Relaxed structures: Fm-3m CdF2(110) on Pnma Ca2GeO4(010)

3 cells of CdF2(110) on 1 of Ca2GeO4(010), with [001] along [001]; the film is strained by −0.5% and −2.6% in the plane and +1.7% along its normal. The learned potential PET-MAD placed the film on the substrate, for up to three pairs of terminations. DFT then relaxed up to 6 Å on each side of the interface, with the rest of the substrate held and the rest of the film rigid, and the same atoms of each slab alone.

The interface (24 Ca, 30 Cd, 60 F, 12 Ge and 48 O atoms), relaxed in r2SCAN+rVV10:
174
Lattice="5.2371 0 0 0 11.3542 0 0 0 53.76" pbc="T T F"
O 3.812 9.83 7.446
Ca 4.988 0.56 7.492
O 4.711 2.891 7.904
O 4.401 6.026 8.652
O 1.135 10.409 8.747
Ge 5.043 4.382 8.863
Ca 5.108 8.162 8.868
Ge 2.886 10.291 8.854
O 1.52 4.49 9.025
O 3.558 0.561 9.126
Ca 2.704 2.634 9.262
O 3.619 9.378 10.195
O 4.139 3.944 10.379
Ca 2.712 5.812 10.35
Ca 5.197 11.231 10.651
O 1.077 7.643 10.82
O 1.396 1.783 10.905
O 1.18 5.205 12.19
Ge 0.38 6.785 12.214
O 3.871 6.766 12.226
O 3.982 1.031 12.253
Ge 2.241 1.061 12.276
Ca 5.233 3.231 12.253
Ca 2.645 8.812 12.287
O 1.508 10.787 12.286
O 1.487 1.864 13.646
O 1.132 7.541 13.646
Ca 0 0 13.938
Ca 2.619 5.677 13.938
O 4.105 3.813 14.231
O 3.75 9.49 14.231
O 3.729 0.528 15.631
Ca 2.577 2.505 15.631
O 1.386 4.622 15.631
Ge 4.877 4.583 15.631
O 4.126 6.205 15.631
Ca 0.042 8.182 15.631
O 1.232 10.299 15.631
Ge 2.979 10.26 15.631
O 4.105 3.813 17.031
O 3.75 9.49 17.031
Ca 0 0 17.323
Ca 2.619 5.677 17.323
O 1.487 1.864 17.615
O 1.132 7.541 17.615
Ge 2.258 1.094 19.015
O 4.005 1.055 19.015
Ca 5.195 3.172 19.015
O 1.111 5.149 19.015
O 3.851 6.732 19.015
Ge 0.36 6.771 19.015
Ca 2.66 8.849 19.015
O 1.508 10.826 19.015
O 1.487 1.864 20.415
O 1.132 7.541 20.415
Ca 0 0 20.708
Ca 2.619 5.677 20.708
O 4.105 3.813 21
O 3.75 9.49 21
O 3.754 0.52 22.418
Ca 2.58 2.48 22.411
O 1.395 4.612 22.405
Ge 4.889 4.591 22.373
O 4.146 6.211 22.372
Ca 0.045 8.199 22.361
O 1.238 10.316 22.414
Ge 2.982 10.268 22.399
O 4.108 3.831 23.769
O 3.752 9.482 23.788
Ca 2.662 5.705 24.064
Ca 5.212 11.302 24.186
O 1.174 7.523 24.267
O 1.498 1.799 24.384
Ca 0.025 3.16 25.633
Ge 0.403 6.801 25.675
O 1.17 5.191 25.778
O 3.898 6.774 25.772
Ca 2.715 8.932 25.775
Ge 2.177 1.057 25.867
O 3.933 1.078 25.898
O 1.464 10.794 25.855
O 1.196 7.666 26.992
O 1.306 1.883 27.151
F 4.331 4.129 27.428
Ca 2.68 5.685 27.462
F 3.996 9.679 27.62
Cd 5.101 0.333 27.745
F 2.185 3.832 28.839
Cd 0.213 8.371 28.808
F 4.084 6.505 29.025
F 1.19 10.367 28.983
Cd 0.176 4.582 29.215
F 1.437 6.407 29.235
F 3.86 0.87 29.843
Cd 2.691 2.698 30.709
F 4.064 8.658 30.669
Cd 2.64 10.471 30.659
F 1.344 0.996 30.89
F 4.025 4.56 30.901
Cd 2.78 6.628 30.943
F 1.452 8.49 30.864
F 1.436 4.618 31.114
F 3.984 2.633 32.619
F 4.006 10.496 32.605
F 4.086 6.626 32.74
Cd 0.107 8.551 32.696
Cd 0.162 0.898 32.771
Cd 0.094 4.652 32.829
F 1.433 6.632 32.813
F 1.445 10.371 32.761
F 1.404 2.782 32.868
F 1.428 0.921 34.679
F 4.059 0.922 34.678
Cd 2.743 2.813 34.68
F 1.428 4.706 34.679
F 4.059 4.706 34.678
Cd 2.743 6.598 34.68
F 1.428 8.491 34.679
F 4.059 8.491 34.678
Cd 2.743 10.382 34.68
Cd 0.125 0.92 36.613
F 1.44 2.814 36.612
F 4.046 2.813 36.613
Cd 0.125 4.705 36.613
F 1.44 6.599 36.612
F 4.046 6.598 36.613
Cd 0.125 8.49 36.613
F 1.44 10.383 36.612
F 4.046 10.383 36.613
F 1.428 0.921 38.547
F 4.059 0.922 38.546
Cd 2.743 2.813 38.547
F 1.428 4.706 38.547
F 4.059 4.706 38.546
Cd 2.743 6.598 38.547
F 1.428 8.491 38.547
F 4.059 8.491 38.546
Cd 2.743 10.382 38.547
Cd 0.125 0.92 40.481
F 1.44 2.814 40.48
F 4.046 2.813 40.481
Cd 0.125 4.705 40.481
F 1.44 6.599 40.48
F 4.046 6.598 40.481
Cd 0.125 8.49 40.481
F 1.44 10.383 40.48
F 4.046 10.383 40.481
F 1.424 0.921 42.411
F 4.061 0.92 42.409
Cd 2.743 2.813 42.38
F 1.424 4.706 42.411
F 4.061 4.705 42.409
Cd 2.743 6.597 42.38
F 1.424 8.49 42.411
F 4.061 8.49 42.409
Cd 2.743 10.382 42.38
F 1.421 2.812 44.298
F 4.064 2.812 44.295
F 1.421 6.597 44.298
F 4.064 6.597 44.295
F 1.421 10.382 44.298
F 4.064 10.381 44.295
Cd 0.123 0.92 44.417
Cd 0.123 4.705 44.417
Cd 0.123 8.489 44.417
Cd 2.747 2.815 46.124
Cd 2.747 6.599 46.124
Cd 2.747 10.384 46.124
F 1.483 0.923 46.306
F 4.004 0.92 46.306
F 1.483 4.708 46.306
F 4.004 4.705 46.306
F 1.483 8.493 46.306
F 4.004 8.489 46.306

The strained slab of Fm-3m CdF2(110) alone (30 Cd and 60 F atoms), relaxed in r2SCAN+rVV10:
90
Lattice="5.2371 0 0 0 11.3542 0 0 0 30.72" pbc="T T F"
F 1.4 2.841 6.65
F 4.115 2.842 6.648
F 1.4 6.625 6.65
F 4.115 6.626 6.648
F 1.4 10.411 6.65
F 4.115 10.411 6.648
Cd 0.139 0.949 6.823
Cd 0.139 4.734 6.823
Cd 0.139 8.518 6.823
Cd 2.758 2.841 8.538
Cd 2.758 6.625 8.538
Cd 2.758 10.41 8.538
F 1.458 0.948 8.643
F 4.057 0.948 8.642
F 1.458 4.733 8.643
F 4.058 4.733 8.642
F 1.458 8.517 8.642
F 4.057 8.518 8.642
F 1.458 2.841 10.525
F 4.056 2.842 10.525
F 1.458 6.626 10.525
F 4.055 6.626 10.525
F 1.458 10.411 10.525
F 4.056 10.411 10.525
Cd 0.138 0.949 10.56
Cd 0.138 4.734 10.56
Cd 0.138 8.518 10.56
F 1.441 0.949 12.46
F 4.072 0.95 12.458
Cd 2.756 2.841 12.46
F 1.441 4.734 12.46
F 4.072 4.734 12.458
Cd 2.756 6.626 12.46
F 1.441 8.518 12.46
F 4.072 8.519 12.458
Cd 2.756 10.41 12.46
Cd 0.138 0.948 14.394
F 1.453 2.842 14.392
F 4.059 2.841 14.394
Cd 0.138 4.733 14.394
F 1.453 6.627 14.392
F 4.059 6.626 14.394
Cd 0.138 8.518 14.394
F 1.453 10.411 14.392
F 4.059 10.411 14.394
F 1.441 0.949 16.328
F 4.072 0.95 16.326
Cd 2.756 2.841 16.328
F 1.441 4.734 16.328
F 4.072 4.734 16.326
Cd 2.756 6.626 16.328
F 1.441 8.518 16.328
F 4.072 8.519 16.326
Cd 2.756 10.41 16.328
Cd 0.138 0.948 18.262
F 1.453 2.842 18.26
F 4.059 2.841 18.262
Cd 0.138 4.733 18.262
F 1.453 6.627 18.26
F 4.059 6.626 18.262
Cd 0.138 8.518 18.262
F 1.453 10.411 18.26
F 4.059 10.411 18.262
F 1.436 0.949 20.191
F 4.074 0.948 20.19
Cd 2.755 2.841 20.161
F 1.436 4.734 20.191
F 4.074 4.733 20.19
Cd 2.755 6.625 20.161
F 1.436 8.518 20.191
F 4.074 8.518 20.19
Cd 2.755 10.41 20.161
F 1.434 2.84 22.078
F 4.077 2.84 22.076
F 1.434 6.625 22.078
F 4.077 6.625 22.076
F 1.434 10.409 22.078
F 4.077 10.409 22.076
Cd 0.136 0.948 22.197
Cd 0.136 4.732 22.197
Cd 0.136 8.517 22.197
Cd 2.759 2.843 23.905
Cd 2.759 6.627 23.905
Cd 2.759 10.412 23.905
F 4.017 0.948 24.087
F 1.496 0.951 24.087
F 1.496 4.736 24.087
F 4.017 4.733 24.087
F 1.496 8.521 24.087
F 4.017 8.517 24.087
